Relaxed surfaces of PdHgZn17Te18 (Pmn21)

Miller indices refer to the conventional cell with roughly a = 13.1 Å, b = 26.2 Å, c = 6.2 Å. A slab's termination, or an adsorbate's site, needn't be the most stable one. Unless it was free, the lattice is the bulk crystal's, which may come from another functional.

A (010) slab with O added as an adsorbate (2 Hg, 1 O, 2 Pd, 36 Te and 34 Zn atoms), relaxed in r2SCAN with the first 61 atoms held:
75
Lattice="6.163 0 0 0 13.0241 0 0 0 38.548" pbc="T T F"
Te 3.118 0 5.509
Te 2.98 4.374 5.932
Te 2.98 8.65 5.932
Zn 4.267 2.24 6.526
Zn 4.267 10.784 6.526
Zn 4.234 6.512 6.691
Pd 5.307 0 7.014
Hg 1.82 0 7.993
Zn 1.647 4.376 8.198
Zn 1.647 8.648 8.198
Te 0.06 6.512 8.348
Te 0.008 2.295 8.391
Te 0.008 10.729 8.391
Te 3.167 0 10.495
Te 3.104 4.354 10.455
Zn 4.66 6.512 10.514
Te 3.104 8.67 10.455
Zn 4.654 2.193 10.551
Zn 4.654 10.831 10.551
Zn 1.572 0 12.619
Zn 1.579 4.353 12.623
Zn 1.579 8.671 12.623
Te 0.055 2.179 12.672
Te 0.037 6.512 12.658
Te 0.055 10.845 12.672
Te 3.125 0 14.783
Zn 4.657 2.171 14.813
Te 3.125 4.342 14.784
Zn 4.653 6.512 14.81
Te 3.125 8.682 14.784
Zn 4.657 10.853 14.813
Zn 1.578 0 16.939
Zn 1.577 4.341 16.936
Zn 1.577 8.683 16.936
Te 0.045 2.17 16.96
Te 0.045 6.512 16.954
Te 0.045 10.854 16.96
Te 3.126 0 19.094
Zn 4.658 2.171 19.112
Te 3.126 4.342 19.088
Zn 4.66 6.512 19.109
Te 3.126 8.682 19.088
Zn 4.658 10.853 19.112
Zn 1.572 0 21.238
Zn 1.576 4.341 21.235
Zn 1.576 8.683 21.235
Te 0.043 2.17 21.264
Te 0.043 6.512 21.265
Te 0.043 10.854 21.264
Te 3.118 0 23.39
Zn 4.661 2.159 23.425
Te 3.137 4.333 23.376
Zn 4.654 6.512 23.429
Te 3.137 8.691 23.376
Zn 4.661 10.865 23.425
Zn 1.578 0 25.534
Zn 1.573 4.319 25.497
Zn 1.573 8.705 25.497
Te 0.023 2.158 25.593
Te 0.086 6.512 25.553
Te 0.023 10.866 25.593
Te 3.107 0.028 27.704
Te 3.104 4.292 27.661
Te 3.026 8.906 27.683
Zn 4.672 2.185 27.795
Zn 4.72 10.932 27.857
Hg 5.017 6.622 28.02
Pd 2.581 6.978 29.246
Zn 1.108 0.019 29.35
Zn 1.438 3.997 29.608
Zn 1.054 8.83 29.694
Te 5.971 2.122 30.098
Te 5.951 10.984 30.168
O 1.51 5.603 30.635
Te 5.941 6.613 30.637

A (010) slab with O added as an adsorbate (2 Hg, 1 O, 2 Pd, 36 Te and 34 Zn atoms), relaxed in r2SCAN with the first 61 atoms held:
75
Lattice="6.163 0 0 0 13.0241 0 0 0 38.548" pbc="T T F"
Te 3.118 0 5.509
Te 2.98 4.374 5.932
Te 2.98 8.65 5.932
Zn 4.267 2.24 6.526
Zn 4.267 10.784 6.526
Zn 4.234 6.512 6.691
Pd 5.307 0 7.014
Hg 1.82 0 7.993
Zn 1.647 4.376 8.198
Zn 1.647 8.648 8.198
Te 0.06 6.512 8.348
Te 0.008 2.295 8.391
Te 0.008 10.729 8.391
Te 3.167 0 10.495
Te 3.104 4.354 10.455
Zn 4.66 6.512 10.514
Te 3.104 8.67 10.455
Zn 4.654 2.193 10.551
Zn 4.654 10.831 10.551
Zn 1.572 0 12.619
Zn 1.579 4.353 12.623
Zn 1.579 8.671 12.623
Te 0.055 2.179 12.672
Te 0.037 6.512 12.658
Te 0.055 10.845 12.672
Te 3.125 0 14.783
Zn 4.657 2.171 14.813
Te 3.125 4.342 14.784
Zn 4.653 6.512 14.81
Te 3.125 8.682 14.784
Zn 4.657 10.853 14.813
Zn 1.578 0 16.939
Zn 1.577 4.341 16.936
Zn 1.577 8.683 16.936
Te 0.045 2.17 16.96
Te 0.045 6.512 16.954
Te 0.045 10.854 16.96
Te 3.126 0 19.094
Zn 4.658 2.171 19.112
Te 3.126 4.342 19.088
Zn 4.66 6.512 19.109
Te 3.126 8.682 19.088
Zn 4.658 10.853 19.112
Zn 1.572 0 21.238
Zn 1.576 4.341 21.235
Zn 1.576 8.683 21.235
Te 0.043 2.17 21.264
Te 0.043 6.512 21.265
Te 0.043 10.854 21.264
Te 3.118 0 23.39
Zn 4.661 2.159 23.425
Te 3.137 4.333 23.376
Zn 4.654 6.512 23.429
Te 3.137 8.691 23.376
Zn 4.661 10.865 23.425
Zn 1.578 0 25.534
Zn 1.573 4.319 25.497
Zn 1.573 8.705 25.497
Te 0.023 2.158 25.593
Te 0.086 6.512 25.553
Te 0.023 10.866 25.593
Te 3.137 0.063 27.698
Te 3.05 4.189 27.655
Te 3.036 8.776 27.73
Zn 4.767 2.213 27.842
Zn 4.664 10.916 27.852
Hg 4.876 6.299 28.005
Zn 1.132 0.172 29.335
Zn 1.076 9.038 29.522
Pd 2.526 6.914 29.659
Zn 1.63 4.158 29.962
Te 6.069 2.282 30.141
Te 5.972 11.126 30.124
Te 0.025 6.77 30.386
O 2.586 5.426 30.904

A (010) slab with S added as an adsorbate (2 Hg, 2 Pd, 1 S, 36 Te and 34 Zn atoms), relaxed in r2SCAN with the first 61 atoms held:
75
Lattice="6.163 0 0 0 13.0241 0 0 0 38.548" pbc="T T F"
Te 3.118 0 5.509
Te 2.98 4.374 5.932
Te 2.98 8.65 5.932
Zn 4.267 2.24 6.526
Zn 4.267 10.784 6.526
Zn 4.234 6.512 6.691
Pd 5.307 0 7.014
Hg 1.82 0 7.993
Zn 1.647 4.376 8.198
Zn 1.647 8.648 8.198
Te 0.06 6.512 8.348
Te 0.008 2.295 8.391
Te 0.008 10.729 8.391
Te 3.167 0 10.495
Te 3.104 4.354 10.455
Zn 4.66 6.512 10.514
Te 3.104 8.67 10.455
Zn 4.654 2.193 10.551
Zn 4.654 10.831 10.551
Zn 1.572 0 12.619
Zn 1.579 4.353 12.623
Zn 1.579 8.671 12.623
Te 0.055 2.179 12.672
Te 0.037 6.512 12.658
Te 0.055 10.845 12.672
Te 3.125 0 14.783
Zn 4.657 2.171 14.813
Te 3.125 4.342 14.784
Zn 4.653 6.512 14.81
Te 3.125 8.682 14.784
Zn 4.657 10.853 14.813
Zn 1.578 0 16.939
Zn 1.577 4.341 16.936
Zn 1.577 8.683 16.936
Te 0.045 2.17 16.96
Te 0.045 6.512 16.954
Te 0.045 10.854 16.96
Te 3.126 0 19.094
Zn 4.658 2.171 19.112
Te 3.126 4.342 19.088
Zn 4.66 6.512 19.109
Te 3.126 8.682 19.088
Zn 4.658 10.853 19.112
Zn 1.572 0 21.238
Zn 1.576 4.341 21.235
Zn 1.576 8.683 21.235
Te 0.043 2.17 21.264
Te 0.043 6.512 21.265
Te 0.043 10.854 21.264
Te 3.118 0 23.39
Zn 4.661 2.159 23.425
Te 3.137 4.333 23.376
Zn 4.654 6.512 23.429
Te 3.137 8.691 23.376
Zn 4.661 10.865 23.425
Zn 1.578 0 25.534
Zn 1.573 4.319 25.497
Zn 1.573 8.705 25.497
Te 0.023 2.158 25.593
Te 0.086 6.512 25.553
Te 0.023 10.866 25.593
Te 3.113 4.229 27.631
Te 3.116 0.053 27.702
Te 3.056 8.819 27.703
Zn 4.746 2.185 27.82
Zn 4.671 10.932 27.83
Hg 4.934 6.416 28.081
Zn 1.112 0.117 29.344
Pd 2.534 7.038 29.642
Zn 1.069 9.026 29.551
Zn 1.723 4.024 29.833
Te 6.056 2.246 30.105
Te 5.927 11.089 30.13
Te 0.075 6.702 30.56
S 2.44 5.514 31.362

A (010) slab with S added as an adsorbate (2 Hg, 2 Pd, 1 S, 36 Te and 34 Zn atoms), relaxed in r2SCAN with the first 61 atoms held:
75
Lattice="6.163 0 0 0 13.0241 0 0 0 38.548" pbc="T T F"
Te 3.118 0 5.509
Te 2.98 4.374 5.932
Te 2.98 8.65 5.932
Zn 4.267 2.24 6.526
Zn 4.267 10.784 6.526
Zn 4.234 6.512 6.691
Pd 5.307 0 7.014
Hg 1.82 0 7.993
Zn 1.647 4.376 8.198
Zn 1.647 8.648 8.198
Te 0.06 6.512 8.348
Te 0.008 2.295 8.391
Te 0.008 10.729 8.391
Te 3.167 0 10.495
Te 3.104 4.354 10.455
Zn 4.66 6.512 10.514
Te 3.104 8.67 10.455
Zn 4.654 2.193 10.551
Zn 4.654 10.831 10.551
Zn 1.572 0 12.619
Zn 1.579 4.353 12.623
Zn 1.579 8.671 12.623
Te 0.055 2.179 12.672
Te 0.037 6.512 12.658
Te 0.055 10.845 12.672
Te 3.125 0 14.783
Zn 4.657 2.171 14.813
Te 3.125 4.342 14.784
Zn 4.653 6.512 14.81
Te 3.125 8.682 14.784
Zn 4.657 10.853 14.813
Zn 1.578 0 16.939
Zn 1.577 4.341 16.936
Zn 1.577 8.683 16.936
Te 0.045 2.17 16.96
Te 0.045 6.512 16.954
Te 0.045 10.854 16.96
Te 3.126 0 19.094
Zn 4.658 2.171 19.112
Te 3.126 4.342 19.088
Zn 4.66 6.512 19.109
Te 3.126 8.682 19.088
Zn 4.658 10.853 19.112
Zn 1.572 0 21.238
Zn 1.576 4.341 21.235
Zn 1.576 8.683 21.235
Te 0.043 2.17 21.264
Te 0.043 6.512 21.265
Te 0.043 10.854 21.264
Te 3.118 0 23.39
Zn 4.661 2.159 23.425
Te 3.137 4.333 23.376
Zn 4.654 6.512 23.429
Te 3.137 8.691 23.376
Zn 4.661 10.865 23.425
Zn 1.578 0 25.534
Zn 1.573 4.319 25.497
Zn 1.573 8.705 25.497
Te 0.023 2.158 25.593
Te 0.086 6.512 25.553
Te 0.023 10.866 25.593
Hg 4.521 6.586 27.719
Te 2.984 8.874 27.718
Te 3.112 13.002 27.7
Te 3.003 4.128 27.762
Zn 4.711 10.887 27.814
Zn 4.722 2.108 27.874
Zn 1.12 12.94 29.366
Zn 0.992 4.216 29.652
Zn 1.372 8.781 29.777
S 5.463 5.798 30.049
Pd 3.071 5.542 30.065
Te 5.993 10.817 30.1
Te 5.982 1.974 30.16
Te 1.27 6.776 31.404

A (010) slab with S added as an adsorbate (2 Hg, 2 Pd, 1 S, 36 Te and 34 Zn atoms), relaxed in r2SCAN with the first 61 atoms held:
75
Lattice="6.163 0 0 0 13.0241 0 0 0 38.548" pbc="T T F"
Te 3.118 0 5.509
Te 2.98 4.374 5.932
Te 2.98 8.65 5.932
Zn 4.267 2.24 6.526
Zn 4.267 10.784 6.526
Zn 4.234 6.512 6.691
Pd 5.307 0 7.014
Hg 1.82 0 7.993
Zn 1.647 4.376 8.198
Zn 1.647 8.648 8.198
Te 0.06 6.512 8.348
Te 0.008 2.295 8.391
Te 0.008 10.729 8.391
Te 3.167 0 10.495
Te 3.104 4.354 10.455
Zn 4.66 6.512 10.514
Te 3.104 8.67 10.455
Zn 4.654 2.193 10.551
Zn 4.654 10.831 10.551
Zn 1.572 0 12.619
Zn 1.579 4.353 12.623
Zn 1.579 8.671 12.623
Te 0.055 2.179 12.672
Te 0.037 6.512 12.658
Te 0.055 10.845 12.672
Te 3.125 0 14.783
Zn 4.657 2.171 14.813
Te 3.125 4.342 14.784
Zn 4.653 6.512 14.81
Te 3.125 8.682 14.784
Zn 4.657 10.853 14.813
Zn 1.578 0 16.939
Zn 1.577 4.341 16.936
Zn 1.577 8.683 16.936
Te 0.045 2.17 16.96
Te 0.045 6.512 16.954
Te 0.045 10.854 16.96
Te 3.126 0 19.094
Zn 4.658 2.171 19.112
Te 3.126 4.342 19.088
Zn 4.66 6.512 19.109
Te 3.126 8.682 19.088
Zn 4.658 10.853 19.112
Zn 1.572 0 21.238
Zn 1.576 4.341 21.235
Zn 1.576 8.683 21.235
Te 0.043 2.17 21.264
Te 0.043 6.512 21.265
Te 0.043 10.854 21.264
Te 3.118 0 23.39
Zn 4.661 2.159 23.425
Te 3.137 4.333 23.376
Zn 4.654 6.512 23.429
Te 3.137 8.691 23.376
Zn 4.661 10.865 23.425
Zn 1.578 0 25.534
Zn 1.573 4.319 25.497
Zn 1.573 8.705 25.497
Te 0.023 2.158 25.593
Te 0.086 6.512 25.553
Te 0.023 10.866 25.593
Te 3.091 4.196 27.621
Te 3.157 13.008 27.645
Te 3.086 8.812 27.704
Zn 4.725 2.097 27.765
Zn 4.76 10.889 27.856
Hg 4.946 6.501 28.145
Pd 2.296 6.255 29.109
Zn 1.23 8.876 29.536
Zn 1.486 0.058 29.616
Zn 1.371 4.084 29.725
Te 6.107 11.079 30.113
Te 5.34 2.628 30.249
Te 0.162 6.746 30.562
S 1.494 1.973 30.89

A (010) slab (2 Hg, 2 Pd, 36 Te and 34 Zn atoms), relaxed in r2SCAN with the first 61 atoms held:
74
Lattice="6.163 0 0 0 13.0241 0 0 0 38.548" pbc="T T F"
Te 3.118 0 5.509
Te 2.98 4.374 5.932
Te 2.98 8.65 5.932
Zn 4.267 2.24 6.526
Zn 4.267 10.784 6.526
Zn 4.234 6.512 6.691
Pd 5.307 0 7.014
Hg 1.82 0 7.993
Zn 1.647 4.376 8.198
Zn 1.647 8.648 8.198
Te 0.06 6.512 8.348
Te 0.008 2.295 8.391
Te 0.008 10.729 8.391
Te 3.167 0 10.495
Te 3.104 4.354 10.455
Zn 4.66 6.512 10.514
Te 3.104 8.67 10.455
Zn 4.654 2.193 10.551
Zn 4.654 10.831 10.551
Zn 1.572 0 12.619
Zn 1.579 4.353 12.623
Zn 1.579 8.671 12.623
Te 0.055 2.179 12.672
Te 0.037 6.512 12.658
Te 0.055 10.845 12.672
Te 3.125 0 14.783
Zn 4.657 2.171 14.813
Te 3.125 4.342 14.784
Zn 4.653 6.512 14.81
Te 3.125 8.682 14.784
Zn 4.657 10.853 14.813
Zn 1.578 0 16.939
Zn 1.577 4.341 16.936
Zn 1.577 8.683 16.936
Te 0.045 2.17 16.96
Te 0.045 6.512 16.954
Te 0.045 10.854 16.96
Te 3.126 0 19.094
Zn 4.658 2.171 19.112
Te 3.126 4.342 19.088
Zn 4.66 6.512 19.109
Te 3.126 8.682 19.088
Zn 4.658 10.853 19.112
Zn 1.572 0 21.238
Zn 1.576 4.341 21.235
Zn 1.576 8.683 21.235
Te 0.043 2.17 21.264
Te 0.043 6.512 21.265
Te 0.043 10.854 21.264
Te 3.118 0 23.39
Zn 4.661 2.159 23.425
Te 3.137 4.333 23.376
Zn 4.654 6.512 23.429
Te 3.137 8.691 23.376
Zn 4.661 10.865 23.425
Zn 1.578 0 25.534
Zn 1.573 4.319 25.497
Zn 1.573 8.705 25.497
Te 0.023 2.158 25.593
Te 0.086 6.512 25.553
Te 0.023 10.866 25.593
Te 3.141 0.004 27.7
Te 3.087 4.221 27.658
Te 3.086 8.816 27.657
Zn 4.729 2.14 27.849
Zn 4.729 10.893 27.848
Hg 4.896 6.519 28.051
Pd 2.217 6.518 29.023
Zn 1.15 0.008 29.356
Zn 1.179 4.279 29.518
Zn 1.179 8.758 29.52
Te 6.059 2.145 30.115
Te 6.059 10.895 30.115
Te 0.032 6.518 30.535
